Relaxed structures: phosphorene on ZrNCl

In the stack, the two sheets are strained by up to about 3% to share a cell.

The stack (Cl24N24P36Zr24), relaxed in r2SCAN+rVV10:
108
Lattice="9.6918 0 0 3.007 13.9584 0 0 0 25.7983" pbc="T T F"
Cl 5.553 0.774 7.001
Cl 9.033 1.936 7.001
Cl 2.823 3.099 7
Cl 6.305 4.264 7.001
Cl 9.785 5.425 7.001
Cl 3.575 6.589 7
Cl 7.057 7.753 7.001
Cl 10.537 8.915 7.001
Cl 4.326 10.079 7
Cl 7.809 11.243 7.001
Cl 11.289 12.405 7.001
Cl 5.078 13.568 7
Zr 9.689 0.004 8.804
Zr 3.478 1.167 8.804
Zr 6.96 2.33 8.803
Zr 10.441 3.494 8.804
Zr 4.23 4.657 8.804
Zr 7.712 5.82 8.803
Zr 11.193 6.984 8.804
Zr 4.982 8.146 8.804
Zr 8.464 9.309 8.803
Zr 11.945 10.473 8.805
Zr 5.734 11.636 8.803
Zr 9.215 12.799 8.803
N 7.629 0.372 9.26
N 1.418 1.536 9.259
N 4.9 2.698 9.259
N 8.381 3.862 9.26
N 2.17 5.026 9.259
N 5.652 6.188 9.259
N 9.133 7.351 9.259
N 2.922 8.515 9.259
N 6.404 9.678 9.259
N 9.885 10.841 9.26
N 3.674 12.004 9.259
N 7.156 13.167 9.259
N 9.684 0.015 10.974
N 3.473 1.178 10.974
N 6.955 2.342 10.974
N 10.436 3.505 10.974
N 4.225 4.668 10.974
N 7.706 5.832 10.974
N 11.188 6.995 10.973
N 4.977 8.158 10.974
N 8.458 9.321 10.974
N 11.939 10.484 10.974
N 5.729 11.648 10.973
N 9.21 12.811 10.973
Zr 7.624 0.385 11.429
Zr 1.412 1.547 11.428
Zr 4.895 2.71 11.428
Zr 8.376 3.874 11.428
Zr 2.165 5.038 11.428
Zr 5.646 6.2 11.428
Zr 9.128 7.363 11.428
Zr 2.918 8.526 11.428
Zr 6.398 9.69 11.429
Zr 9.878 10.853 11.428
Zr 3.669 12.016 11.427
Zr 7.151 13.179 11.428
Cl 5.549 0.778 13.235
Cl 9.034 1.94 13.233
Cl 2.822 3.104 13.232
Cl 6.3 4.266 13.23
Cl 9.782 5.432 13.232
Cl 3.572 6.594 13.235
Cl 7.052 7.756 13.233
Cl 10.537 8.919 13.231
Cl 4.326 10.084 13.233
Cl 7.804 11.244 13.232
Cl 11.286 12.411 13.229
Cl 5.076 13.574 13.233
P 1.87 2.921 16.718
P 5.102 2.923 16.714
P 8.33 2.923 16.719
P 3.483 4.397 16.715
P 6.715 4.399 16.722
P 9.944 4.395 16.719
P 1.795 7.574 16.715
P 5.027 7.574 16.713
P 8.26 7.574 16.717
P 3.407 9.048 16.716
P 6.639 9.051 16.714
P 9.867 9.052 16.721
P 4.953 12.228 16.714
P 8.184 12.228 16.719
P 11.415 12.224 16.723
P 3.333 13.702 16.715
P 6.567 13.705 16.715
P 9.797 13.702 16.717
P 0.293 0.598 18.795
P 3.524 0.597 18.796
P 6.755 0.596 18.796
P 1.906 2.071 18.797
P 5.137 2.07 18.795
P 8.365 2.069 18.797
P 3.45 5.25 18.795
P 6.679 5.249 18.799
P 9.911 5.249 18.798
P 1.831 6.723 18.796
P 5.062 6.723 18.796
P 8.291 6.721 18.797
P 3.375 9.903 18.796
P 6.604 9.902 18.796
P 9.836 9.901 18.799
P 4.986 11.377 18.796
P 8.216 11.374 18.798
P 11.447 11.375 18.8
